Relaxed structures from a DFT study of the rock-salt TiN(001) / fcc Rh(111) junction

They can include metastable forms and reference structures, such as a clean host or a free molecule. Learned potentials proposed many of the starting structures, and made any amorphous part.

The stack (55 N, 79 Rh and 55 Ti atoms), relaxed in r2SCAN under constraints:
189
Lattice="9.5768 0 0 -2.9103 10.3691 0 0 0 33" pbc="T T F"
N 0 0 6.5
Ti 4.788 0 6.5
Ti 1.912 0.943 6.5
N 6.7 0.943 6.5
N 3.824 1.885 6.5
Ti 8.612 1.885 6.5
N 0.948 2.828 6.5
Ti 5.736 2.828 6.5
Ti 2.859 3.771 6.5
N 7.648 3.771 6.5
Ti -0.017 4.713 6.5
N 4.771 4.713 6.5
N 1.895 5.656 6.5
Ti 6.683 5.656 6.5
N -0.981 6.599 6.5
Ti 3.807 6.599 6.5
Ti 0.931 7.541 6.5
N 5.719 7.541 6.5
Ti -1.946 8.484 6.5
N 2.843 8.484 6.5
N -0.034 9.426 6.5
Ti 4.755 9.426 6.5
Ti 0 0 8.612
N 4.788 0 8.612
N 1.912 0.943 8.612
Ti 6.7 0.943 8.612
Ti 3.824 1.885 8.612
N 8.612 1.885 8.612
Ti 0.948 2.828 8.612
N 5.736 2.828 8.612
N 2.859 3.771 8.612
Ti 7.648 3.771 8.612
N -0.017 4.713 8.612
Ti 4.771 4.713 8.612
Ti 1.895 5.656 8.612
N 6.683 5.656 8.612
Ti -0.981 6.599 8.612
N 3.807 6.599 8.612
N 0.931 7.541 8.612
Ti 5.719 7.541 8.612
N -1.946 8.484 8.612
Ti 2.843 8.484 8.612
Ti -0.034 9.426 8.612
N 4.755 9.426 8.612
Ti 1.918 0.935 10.709
N 6.702 0.939 10.73
N 3.824 1.884 10.711
Ti 8.614 1.883 10.71
N 0.947 2.829 10.711
Ti 5.736 2.829 10.712
Ti 2.854 3.778 10.71
N 7.646 3.774 10.73
Ti -0.022 4.722 10.715
N 4.769 4.718 10.73
N 1.894 5.66 10.744
Ti 6.685 5.663 10.72
N -0.981 6.6 10.747
Ti 3.806 6.605 10.723
N 5.719 7.541 10.727
Ti -1.945 8.478 10.724
N 2.842 8.482 10.748
N -0.033 9.423 10.745
Ti 4.752 9.42 10.719
N -2.909 10.364 10.731
Ti 1.881 10.361 10.715
Ti 0.931 7.542 10.77
N 1.918 0.938 12.842
Ti 6.721 0.942 12.82
Ti 3.836 1.88 12.787
N 8.614 1.883 12.843
Ti 0.933 2.827 12.786
N 5.734 2.828 12.837
N 2.853 3.774 12.834
Ti 7.631 3.768 12.819
Ti 4.759 4.718 12.82
Ti 5.718 7.544 12.843
Ti -2.897 10.366 12.822
N -0.024 4.715 12.854
Ti 1.889 5.661 12.854
N 6.68 5.656 12.861
Ti -0.982 6.6 12.865
N 3.797 6.603 12.875
N 0.93 7.541 12.93
N -1.937 8.481 12.876
Ti 2.841 8.484 12.866
Ti -0.031 9.422 12.856
N 4.756 9.428 12.863
N 1.883 10.368 12.86
N 3.835 1.897 14.835
N 0.938 2.82 14.83
N 0.03 0.019 14.925
N 6.744 0.958 14.919
Ti 5.693 2.828 14.944
Ti 2.814 3.726 14.944
N 7.602 3.759 14.918
N 4.738 4.693 14.922
N 5.718 7.542 14.86
Ti 4.77 0.059 14.99
Ti 1.954 0.984 14.974
Ti 8.663 1.879 14.968
Ti -0.005 4.653 14.979
N 1.878 5.644 14.979
Ti 6.725 5.638 15.004
N -0.974 6.569 15.015
Ti 0.932 7.54 15.002
N 2.831 8.512 15.012
N -0.015 9.438 14.983
Ti 4.708 9.447 15.014
Ti 3.871 6.562 15.052
Ti -2.006 8.526 15.051
Rh 0.46 0.403 17.04
Rh 7.408 1 17.024
Rh 6.923 3.713 17.015
Rh 4.298 4.31 17.026
Rh 1.687 5.025 17.046
Rh -0.867 5.774 17.115
Rh 2.753 9.301 17.108
Rh 0.18 10.046 17.053
Rh 4.91 1.711 17.178
Rh 2.383 2.387 17.237
Rh -0.14 3.063 17.183
Rh 6.07 6.276 17.329
Rh 5.374 8.768 17.313
Rh 3.503 6.873 17.402
Rh -1.645 8.191 17.387
Rh 4.582 0.134 19.35
Rh 2 0.792 19.349
Rh 8.995 1.463 19.34
Rh 6.428 2.115 19.338
Rh 3.866 2.771 19.387
Rh 1.296 3.428 19.395
Rh 8.319 4.08 19.354
Rh 5.741 4.696 19.378
Rh 3.138 5.337 19.42
Rh 0.565 6.028 19.374
Rh -0.134 8.6 19.443
Rh 4.24 9.887 19.387
Rh 7.569 6.653 19.487
Rh 4.975 7.309 19.538
Rh 2.369 7.95 19.46
Rh 6.835 9.266 19.475
Rh 6.067 0.618 21.577
Rh 3.491 1.26 21.58
Rh 0.911 1.91 21.577
Rh 7.913 2.557 21.56
Rh 5.344 3.2 21.575
Rh 2.768 3.843 21.596
Rh 0.197 4.499 21.592
Rh 7.203 5.127 21.606
Rh 4.62 5.775 21.627
Rh 2.038 6.432 21.616
Rh -0.53 7.089 21.622
Rh 6.464 7.743 21.647
Rh 3.875 8.398 21.638
Rh 1.308 9.049 21.624
Rh -1.266 9.695 21.616
Rh 5.728 10.351 21.597
Rh 0.549 0.406 23.779
Rh 7.55 1.054 23.779
Rh 4.974 1.702 23.779
Rh 2.398 2.35 23.779
Rh -0.178 2.998 23.779
Rh 6.822 3.646 23.779
Rh 4.246 4.295 23.779
Rh 1.67 4.943 23.779
Rh -0.906 5.591 23.779
Rh 6.095 6.239 23.779
Rh 3.519 6.887 23.779
Rh 0.942 7.535 23.779
Rh -1.634 8.183 23.779
Rh 5.367 8.831 23.779
Rh 2.791 9.479 23.779
Rh 0.215 10.127 23.779
Rh 4.604 0.197 25.978
Rh 2.028 0.845 25.978
Rh 9.029 1.493 25.978
Rh 6.453 2.142 25.978
Rh 3.877 2.79 25.978
Rh 1.3 3.438 25.978
Rh 8.301 4.086 25.978
Rh 5.725 4.734 25.978
Rh 3.149 5.382 25.978
Rh 0.573 6.03 25.978
Rh 7.574 6.678 25.978
Rh 4.997 7.326 25.978
Rh 2.421 7.974 25.978
Rh -0.155 8.622 25.978
Rh 6.846 9.27 25.978
Rh 4.27 9.918 25.978

The stack (55 N, 77 Rh and 55 Ti atoms), relaxed in r2SCAN under constraints:
187
Lattice="9.5768 0 0 -2.9103 10.3691 0 0 0 33" pbc="T T F"
N 0 0 6.5
Ti 4.788 0 6.5
Ti 1.912 0.943 6.5
N 6.7 0.943 6.5
N 3.824 1.885 6.5
Ti 8.612 1.885 6.5
N 0.948 2.828 6.5
Ti 5.736 2.828 6.5
Ti 2.859 3.771 6.5
N 7.648 3.771 6.5
Ti -0.017 4.713 6.5
N 4.771 4.713 6.5
N 1.895 5.656 6.5
Ti 6.683 5.656 6.5
N -0.981 6.599 6.5
Ti 3.807 6.599 6.5
Ti 0.931 7.541 6.5
N 5.719 7.541 6.5
Ti -1.946 8.484 6.5
N 2.843 8.484 6.5
N -0.034 9.426 6.5
Ti 4.755 9.426 6.5
Ti 0 0 8.612
N 4.788 0 8.612
N 1.912 0.943 8.612
Ti 6.7 0.943 8.612
Ti 3.824 1.885 8.612
N 8.612 1.885 8.612
Ti 0.948 2.828 8.612
N 5.736 2.828 8.612
N 2.859 3.771 8.612
Ti 7.648 3.771 8.612
N -0.017 4.713 8.612
Ti 4.771 4.713 8.612
Ti 1.895 5.656 8.612
N 6.683 5.656 8.612
Ti -0.981 6.599 8.612
N 3.807 6.599 8.612
N 0.931 7.541 8.612
Ti 5.719 7.541 8.612
N -1.946 8.484 8.612
Ti 2.843 8.484 8.612
Ti -0.034 9.426 8.612
N 4.755 9.426 8.612
N 9.574 0 10.737
Ti 1.908 0.937 10.726
N 6.699 0.944 10.735
N 3.823 1.885 10.728
Ti 8.615 1.883 10.705
N 0.948 2.827 10.733
Ti 5.738 2.827 10.705
Ti 2.86 3.77 10.717
N 7.65 3.77 10.734
Ti -0.016 4.711 10.711
N 4.773 4.714 10.73
N 1.895 5.658 10.73
Ti 6.686 5.656 10.706
N -0.981 6.6 10.734
Ti 3.807 6.602 10.711
Ti 0.929 7.544 10.707
N 5.72 7.542 10.73
Ti -1.946 8.489 10.713
N 2.842 8.483 10.731
N -0.035 9.425 10.739
Ti 4.756 9.429 10.718
Ti 1.87 10.366 10.723
N 4.779 0.001 12.846
Ti 9.57 0.007 12.835
Ti 6.705 0.954 12.831
Ti 3.822 1.891 12.815
Ti 0.947 2.821 12.821
Ti 7.654 3.763 12.824
Ti 4.778 4.719 12.807
Ti 1.898 5.667 12.813
Ti -0.976 6.599 12.832
Ti 5.724 7.534 12.815
Ti 2.835 8.484 12.816
N 1.913 0.939 12.858
N 8.616 1.884 12.878
N 5.735 2.834 12.862
N 2.861 3.776 12.856
N -0.012 4.71 12.85
N 6.687 5.652 12.857
N 3.81 6.6 12.86
N 0.931 7.544 12.874
N -1.951 8.488 12.867
Ti -0.043 9.417 12.851
N 4.75 9.427 12.856
N 6.688 0.96 14.869
N 3.828 1.908 14.908
N 0.948 2.832 14.902
N 7.656 3.767 14.889
N 4.787 4.728 14.872
N 1.905 5.665 14.881
N -0.981 6.578 14.855
N 5.731 7.532 14.883
N 2.836 8.482 14.916
N -0.039 9.405 14.949
N 6.644 10.367 14.948
Ti 4.808 0.024 14.957
Ti 1.942 0.993 14.988
Ti 5.725 2.863 15.011
Ti 2.867 3.816 14.968
Ti -0.003 4.696 14.962
Ti 6.701 5.634 14.995
Ti 3.82 6.586 15.001
Ti 0.945 7.528 15.036
Ti -1.988 8.494 14.994
Ti 4.728 9.39 14.966
Ti 8.623 1.881 15.051
Rh 6.525 1.17 16.89
Rh 1.008 3.143 16.943
Rh 7.743 3.664 16.932
Rh 4.789 4.916 16.903
Rh 1.922 5.814 16.916
Rh -0.951 6.213 16.875
Rh 5.978 7.43 16.919
Rh 3.305 8.341 16.945
Rh 3.811 2.381 16.957
Rh -0.403 8.638 16.959
Rh 5.997 10.281 16.972
Rh 1.766 0.638 17.375
Rh 1.453 10.209 17.383
Rh 5.856 5.858 19.144
Rh 3.283 6.502 19.096
Rh 0.679 7.131 19.062
Rh -1.896 7.781 19.081
Rh 7.347 0.664 19.227
Rh -0.43 2.614 19.154
Rh 6.576 3.253 19.202
Rh 4.018 3.921 19.185
Rh 1.414 4.582 19.179
Rh -1.166 5.167 19.188
Rh 5.104 8.455 19.155
Rh 4.77 1.384 19.303
Rh 2.189 2.085 19.317
Rh 2.56 9.062 19.322
Rh -0.067 9.716 19.385
Rh -2.623 10.367 19.36
Rh 8.792 1.107 21.45
Rh 6.226 1.747 21.438
Rh 1.046 3.059 21.434
Rh 8.054 3.687 21.422
Rh 5.485 4.348 21.402
Rh 2.907 4.997 21.393
Rh 0.322 5.635 21.398
Rh 7.334 6.273 21.391
Rh 4.759 6.924 21.387
Rh 2.174 7.558 21.395
Rh -0.402 8.195 21.414
Rh 6.601 8.851 21.422
Rh 4.03 9.522 21.431
Rh 1.788 0.468 21.476
Rh 3.644 2.403 21.461
Rh 1.454 10.17 21.466
Rh 5.843 0.24 23.598
Rh 3.267 0.888 23.598
Rh 0.691 1.536 23.598
Rh 7.691 2.184 23.598
Rh 5.115 2.832 23.598
Rh 2.539 3.48 23.598
Rh -0.037 4.128 23.598
Rh 6.964 4.776 23.598
Rh 4.388 5.424 23.598
Rh 1.811 6.072 23.598
Rh -0.765 6.72 23.598
Rh 6.236 7.368 23.598
Rh 3.66 8.016 23.598
Rh 1.084 8.664 23.598
Rh -1.492 9.313 23.598
Rh 5.508 9.961 23.598
Rh 0.321 0.031 25.797
Rh 7.322 0.679 25.797
Rh 4.746 1.327 25.797
Rh 2.169 1.975 25.797
Rh -0.407 2.623 25.797
Rh 6.594 3.271 25.797
Rh 4.018 3.919 25.797
Rh 1.442 4.567 25.797
Rh -1.134 5.215 25.797
Rh 5.866 5.863 25.797
Rh 3.29 6.511 25.797
Rh 0.714 7.16 25.797
Rh -1.862 7.808 25.797
Rh 5.139 8.456 25.797
Rh 2.563 9.104 25.797
Rh -0.013 9.752 25.797

The stack (55 N, 78 Rh and 55 Ti atoms), relaxed in r2SCAN under constraints:
188
Lattice="9.5768 0 0 -2.9103 10.3691 0 0 0 33" pbc="T T F"
N 0 0 6.5
Ti 4.788 0 6.5
Ti 1.912 0.943 6.5
N 6.7 0.943 6.5
N 3.824 1.885 6.5
Ti 8.612 1.885 6.5
N 0.948 2.828 6.5
Ti 5.736 2.828 6.5
Ti 2.859 3.771 6.5
N 7.648 3.771 6.5
Ti -0.017 4.713 6.5
N 4.771 4.713 6.5
N 1.895 5.656 6.5
Ti 6.683 5.656 6.5
N -0.981 6.599 6.5
Ti 3.807 6.599 6.5
Ti 0.931 7.541 6.5
N 5.719 7.541 6.5
Ti -1.946 8.484 6.5
N 2.843 8.484 6.5
N -0.034 9.426 6.5
Ti 4.755 9.426 6.5
Ti 0 0 8.612
N 4.788 0 8.612
N 1.912 0.943 8.612
Ti 6.7 0.943 8.612
Ti 3.824 1.885 8.612
N 8.612 1.885 8.612
Ti 0.948 2.828 8.612
N 5.736 2.828 8.612
N 2.859 3.771 8.612
Ti 7.648 3.771 8.612
N -0.017 4.713 8.612
Ti 4.771 4.713 8.612
Ti 1.895 5.656 8.612
N 6.683 5.656 8.612
Ti -0.981 6.599 8.612
N 3.807 6.599 8.612
N 0.931 7.541 8.612
Ti 5.719 7.541 8.612
N -1.946 8.484 8.612
Ti 2.843 8.484 8.612
Ti -0.034 9.426 8.612
N 4.755 9.426 8.612
Ti 4.785 0.006 10.712
N 9.575 0.003 10.726
N 6.698 0.948 10.734
Ti 1.912 0.951 10.717
N 3.825 1.891 10.742
Ti 8.611 1.891 10.721
N 0.949 2.831 10.739
Ti 5.737 2.832 10.713
Ti 2.858 3.771 10.717
N 7.646 3.77 10.736
Ti -0.016 4.708 10.728
N 4.771 4.71 10.745
Ti 6.686 5.65 10.716
N 1.898 5.652 10.738
N -0.98 6.596 10.729
Ti 3.811 6.592 10.713
Ti 0.935 7.538 10.715
N 5.721 7.539 10.726
Ti -1.946 8.483 10.707
N 2.843 8.484 10.716
N -0.035 9.429 10.723
Ti 4.749 9.428 10.709
N 1.909 0.949 12.836
Ti 6.677 0.946 12.827
Ti 3.836 1.91 12.845
Ti 0.954 2.838 12.839
Ti 7.637 3.76 12.839
Ti 1.917 5.648 12.84
N 6.689 5.652 12.844
Ti -0.965 6.606 12.819
N 0.939 7.544 12.83
Ti 5.734 7.54 12.807
N -1.944 8.485 12.843
Ti 2.848 8.484 12.796
Ti -0.044 9.435 12.8
N 4.747 9.426 12.836
Ti 6.646 10.365 12.807
N 4.781 0.005 12.852
N 8.606 1.887 12.853
N 5.737 2.828 12.908
N 2.857 3.775 12.913
N -0.012 4.71 12.864
Ti 4.761 4.697 12.85
N 3.815 6.595 12.858
Ti 1.942 0.939 14.916
N 6.663 0.932 14.928
N 3.819 1.896 14.918
N 4.774 4.702 14.924
Ti 6.653 5.662 14.948
N -0.942 6.621 14.901
N 5.754 7.535 14.906
Ti 0.995 7.556 14.909
N 2.849 8.489 14.861
N -0.073 9.439 14.912
Ti 4.7 9.429 14.942
N 6.625 10.354 14.884
Ti 8.643 1.852 14.961
N 0.953 2.803 14.966
N 7.63 3.768 14.952
Ti -0.077 4.737 14.989
N 1.918 5.672 14.95
Ti 3.851 6.629 14.99
Ti -1.942 8.502 14.964
Ti 1.85 10.353 14.985
Ti 5.763 2.82 15.117
Ti 2.832 3.784 15.117
Rh 3.78 1.637 16.948
Rh 6.422 7.382 16.943
Rh 6.12 10.236 16.95
Rh 6.336 0.558 16.995
Rh 1.123 2.023 17.034
Rh 4.68 4.831 16.97
Rh 2.277 6.176 16.989
Rh -0.468 6.982 16.965
Rh -0.785 9.738 16.96
Rh 8.067 2.534 17.235
Rh 7.386 4.938 17.212
Rh 4.049 8.249 17.17
Rh 1.567 8.782 17.157
Rh 0.396 4.439 17.327
Rh 4.81 0.164 19.215
Rh 2.25 0.816 19.213
Rh -2.496 9.192 19.212
Rh -0.334 1.413 19.272
Rh 6.63 2.057 19.323
Rh 4.101 2.759 19.278
Rh 5.904 4.639 19.322
Rh 3.365 5.29 19.268
Rh 0.774 5.979 19.335
Rh -1.844 6.592 19.268
Rh 5.181 7.26 19.304
Rh 2.63 7.884 19.348
Rh 0.056 8.541 19.273
Rh 4.498 9.868 19.259
Rh 1.544 3.356 19.364
Rh -1.069 3.993 19.441
Rh 0.762 0.327 21.456
Rh 7.759 0.975 21.494
Rh 5.175 1.628 21.486
Rh 2.62 2.27 21.497
Rh 0.04 2.913 21.529
Rh 7.02 3.568 21.531
Rh 4.454 4.229 21.514
Rh 1.878 4.875 21.514
Rh -0.706 5.534 21.523
Rh 6.292 6.174 21.494
Rh 3.724 6.807 21.501
Rh 1.147 7.468 21.506
Rh -1.424 8.111 21.452
Rh 5.583 8.762 21.474
Rh 3.001 9.413 21.477
Rh 0.42 10.058 21.465
Rh 6.277 0.539 23.67
Rh 3.701 1.187 23.67
Rh 1.125 1.835 23.67
Rh 8.126 2.483 23.67
Rh 5.55 3.131 23.67
Rh 2.974 3.779 23.67
Rh 0.398 4.427 23.67
Rh 7.398 5.075 23.67
Rh 4.822 5.723 23.67
Rh 2.246 6.372 23.67
Rh -0.33 7.02 23.67
Rh 6.671 7.668 23.67
Rh 4.095 8.316 23.67
Rh 1.519 8.964 23.67
Rh -1.058 9.612 23.67
Rh 5.943 10.26 23.67
Rh 4.798 0.1 25.869
Rh 2.222 0.748 25.869
Rh -0.354 1.396 25.869
Rh 6.647 2.044 25.869
Rh 4.071 2.692 25.869
Rh 1.495 3.34 25.869
Rh -1.081 3.988 25.869
Rh 5.919 4.636 25.869
Rh 3.343 5.284 25.869
Rh 0.767 5.932 25.869
Rh -1.809 6.58 25.869
Rh 5.192 7.228 25.869
Rh 2.616 7.876 25.869
Rh 0.04 8.525 25.869
Rh -2.536 9.173 25.869
Rh 4.464 9.821 25.869

One of the parted halves (55 N and 55 Ti atoms), relaxed in r2SCAN with the first 44 atoms held:
110
Lattice="9.5768 0 0 -2.9103 10.3691 0 0 0 33" pbc="T T F"
N 0 0 6.5
Ti 4.788 0 6.5
Ti 1.912 0.943 6.5
N 6.7 0.943 6.5
N 3.824 1.885 6.5
Ti 8.612 1.885 6.5
N 0.948 2.828 6.5
Ti 5.736 2.828 6.5
Ti 2.859 3.771 6.5
N 7.648 3.771 6.5
Ti -0.017 4.713 6.5
N 4.771 4.713 6.5
N 1.895 5.656 6.5
Ti 6.683 5.656 6.5
N -0.981 6.599 6.5
Ti 3.807 6.599 6.5
Ti 0.931 7.541 6.5
N 5.719 7.541 6.5
Ti -1.946 8.484 6.5
N 2.843 8.484 6.5
N -0.034 9.426 6.5
Ti 4.755 9.426 6.5
Ti 0 0 8.612
N 4.788 0 8.612
N 1.912 0.943 8.612
Ti 6.7 0.943 8.612
Ti 3.824 1.885 8.612
N 8.612 1.885 8.612
Ti 0.948 2.828 8.612
N 5.736 2.828 8.612
N 2.859 3.771 8.612
Ti 7.648 3.771 8.612
N -0.017 4.713 8.612
Ti 4.771 4.713 8.612
Ti 1.895 5.656 8.612
N 6.683 5.656 8.612
Ti -0.981 6.599 8.612
N 3.807 6.599 8.612
N 0.931 7.541 8.612
Ti 5.719 7.541 8.612
N -1.946 8.484 8.612
Ti 2.843 8.484 8.612
Ti -0.034 9.426 8.612
N 4.755 9.426 8.612
N 0 0 10.72
Ti 4.788 0 10.748
Ti 1.912 0.943 10.748
N 6.7 0.943 10.72
N 3.824 1.885 10.72
Ti 8.612 1.885 10.748
N 0.948 2.828 10.72
Ti 5.736 2.828 10.748
Ti 2.859 3.771 10.748
N 7.648 3.771 10.72
Ti -0.017 4.713 10.748
N 4.771 4.713 10.72
N 1.895 5.656 10.72
Ti 6.683 5.656 10.748
N -0.981 6.598 10.72
Ti 3.807 6.599 10.748
Ti 0.93 7.541 10.748
N 5.719 7.541 10.72
Ti -1.946 8.484 10.748
N 2.842 8.484 10.72
N -0.034 9.426 10.72
Ti 4.755 9.427 10.748
Ti 0 0 12.835
N 4.788 0 12.846
N 1.912 0.943 12.846
Ti 6.7 0.943 12.835
Ti 3.824 1.885 12.835
N 8.612 1.885 12.846
Ti 0.947 2.828 12.835
N 5.736 2.828 12.846
N 2.86 3.771 12.846
Ti 7.648 3.771 12.835
N -0.017 4.713 12.846
Ti 4.772 4.713 12.835
Ti 1.895 5.656 12.835
N 6.683 5.656 12.846
Ti -0.982 6.598 12.835
N 3.807 6.599 12.846
N 0.93 7.541 12.846
Ti 5.719 7.541 12.835
N -1.946 8.484 12.846
Ti 2.843 8.484 12.835
Ti -0.034 9.427 12.835
N 4.755 9.427 12.846
Ti 4.788 0 14.834
Ti 1.912 0.943 14.835
Ti 8.612 1.885 14.834
Ti 5.736 2.828 14.834
Ti 2.86 3.771 14.835
Ti -0.017 4.713 14.835
Ti 6.683 5.656 14.834
Ti 3.807 6.599 14.835
Ti 0.93 7.541 14.835
Ti -1.946 8.484 14.835
Ti 4.754 9.427 14.834
N 0 0 15.002
N 6.7 0.943 15.002
N 3.824 1.886 15.002
N 0.948 2.828 15.002
N 7.648 3.771 15.002
N 4.771 4.713 15.002
N 1.895 5.656 15.002
N -0.981 6.599 15.002
N 5.719 7.541 15.002
N 2.843 8.484 15.002
N -0.034 9.426 15.002

One of the parted halves (80 Rh atoms), relaxed in r2SCAN with the first 32 atoms held:
80
Lattice="9.5768 0 0 -2.9103 10.3691 0 0 0 33" pbc="T T F"
Rh 2.765 0.162 23.871
Rh 0.189 0.81 23.871
Rh 7.189 1.458 23.871
Rh 4.613 2.106 23.871
Rh 2.037 2.754 23.871
Rh -0.539 3.403 23.871
Rh 6.462 4.051 23.871
Rh 3.886 4.699 23.871
Rh 1.31 5.347 23.871
Rh -1.266 5.995 23.871
Rh 5.734 6.643 23.871
Rh 3.158 7.291 23.871
Rh 0.582 7.939 23.871
Rh -1.994 8.587 23.871
Rh 5.007 9.235 23.871
Rh 2.431 9.883 23.871
Rh 8.287 0.371 26.07
Rh 5.71 1.019 26.07
Rh 3.134 1.667 26.07
Rh 0.558 2.315 26.07
Rh 7.559 2.963 26.07
Rh 4.983 3.611 26.07
Rh 2.407 4.259 26.07
Rh -0.169 4.907 26.07
Rh 6.831 5.556 26.07
Rh 4.255 6.204 26.07
Rh 1.679 6.852 26.07
Rh -0.897 7.5 26.07
Rh 6.104 8.148 26.07
Rh 3.528 8.796 26.07
Rh 0.952 9.444 26.07
Rh -1.624 10.092 26.07
Rh 2.777 0.185 17.33
Rh 0.2 0.832 17.329
Rh 7.202 1.481 17.33
Rh 4.625 2.128 17.329
Rh 2.05 2.776 17.329
Rh -0.526 3.425 17.33
Rh 6.474 4.073 17.33
Rh 3.898 4.722 17.329
Rh 1.322 5.369 17.33
Rh -1.254 6.017 17.33
Rh 5.746 6.665 17.329
Rh 3.171 7.312 17.329
Rh 0.594 7.961 17.33
Rh -1.982 8.608 17.33
Rh 5.02 9.257 17.329
Rh 2.443 9.905 17.328
Rh 8.299 0.393 19.486
Rh 5.722 1.041 19.488
Rh 3.147 1.69 19.486
Rh 0.57 2.337 19.487
Rh 7.571 2.986 19.487
Rh 4.995 3.634 19.486
Rh 2.419 4.282 19.488
Rh -0.157 4.929 19.487
Rh 6.844 5.578 19.488
Rh 4.268 6.226 19.487
Rh 1.691 6.875 19.486
Rh -0.885 7.522 19.487
Rh 6.116 8.17 19.487
Rh 3.539 8.819 19.487
Rh 0.964 9.465 19.488
Rh -1.613 10.114 19.487
Rh 4.244 0.602 21.682
Rh 1.667 1.251 21.681
Rh 8.668 1.898 21.681
Rh 6.092 2.546 21.682
Rh 3.516 3.194 21.681
Rh 0.94 3.842 21.681
Rh 7.941 4.49 21.682
Rh 5.364 5.138 21.681
Rh 2.788 5.786 21.682
Rh 0.212 6.435 21.682
Rh 7.213 7.083 21.681
Rh 4.637 7.731 21.682
Rh 2.061 8.379 21.682
Rh -0.516 9.026 21.682
Rh 6.485 9.675 21.681
Rh 3.909 10.323 21.681

One of the parted halves (80 Rh atoms, net moment 12.5 μB), relaxed in r2SCAN with the first 32 atoms held:
80
Lattice="9.5768 0 0 -2.9103 10.3691 0 0 0 33" pbc="T T F"
Rh 2.765 0.162 23.871
Rh 0.189 0.81 23.871
Rh 7.189 1.458 23.871
Rh 4.613 2.106 23.871
Rh 2.037 2.754 23.871
Rh -0.539 3.403 23.871
Rh 6.462 4.051 23.871
Rh 3.886 4.699 23.871
Rh 1.31 5.347 23.871
Rh -1.266 5.995 23.871
Rh 5.734 6.643 23.871
Rh 3.158 7.291 23.871
Rh 0.582 7.939 23.871
Rh -1.994 8.587 23.871
Rh 5.007 9.235 23.871
Rh 2.431 9.883 23.871
Rh 8.287 0.371 26.07
Rh 5.71 1.019 26.07
Rh 3.134 1.667 26.07
Rh 0.558 2.315 26.07
Rh 7.559 2.963 26.07
Rh 4.983 3.611 26.07
Rh 2.407 4.259 26.07
Rh -0.169 4.907 26.07
Rh 6.831 5.556 26.07
Rh 4.255 6.204 26.07
Rh 1.679 6.852 26.07
Rh -0.897 7.5 26.07
Rh 6.104 8.148 26.07
Rh 3.528 8.796 26.07
Rh 0.952 9.444 26.07
Rh -1.624 10.092 26.07
Rh 2.778 0.184 17.328
Rh 0.202 0.832 17.328
Rh 7.203 1.48 17.328
Rh 4.626 2.128 17.328
Rh 2.051 2.776 17.328
Rh -0.526 3.424 17.328
Rh 6.475 4.072 17.329
Rh 3.899 4.721 17.329
Rh 1.323 5.369 17.328
Rh -1.253 6.017 17.329
Rh 5.747 6.665 17.329
Rh 3.171 7.313 17.328
Rh 0.595 7.961 17.328
Rh -1.981 8.609 17.329
Rh 5.02 9.257 17.328
Rh 2.444 9.905 17.328
Rh 8.299 0.393 19.488
Rh 5.723 1.041 19.488
Rh 3.147 1.689 19.488
Rh 0.571 2.337 19.488
Rh 7.572 2.985 19.488
Rh 4.996 3.633 19.488
Rh 2.42 4.281 19.488
Rh -0.156 4.929 19.488
Rh 6.844 5.578 19.488
Rh 4.268 6.226 19.488
Rh 1.692 6.874 19.488
Rh -0.884 7.522 19.488
Rh 6.117 8.17 19.488
Rh 3.54 8.818 19.488
Rh 0.964 9.466 19.488
Rh -1.612 10.114 19.488
Rh 4.244 0.602 21.681
Rh 1.668 1.25 21.681
Rh 8.669 1.898 21.681
Rh 6.093 2.546 21.681
Rh 3.516 3.194 21.681
Rh 0.94 3.842 21.681
Rh 7.941 4.49 21.681
Rh 5.365 5.138 21.681
Rh 2.789 5.786 21.681
Rh 0.213 6.434 21.681
Rh 7.214 7.082 21.681
Rh 4.637 7.73 21.681
Rh 2.061 8.378 21.681
Rh -0.515 9.026 21.681
Rh 6.486 9.675 21.681
Rh 3.91 10.323 21.681
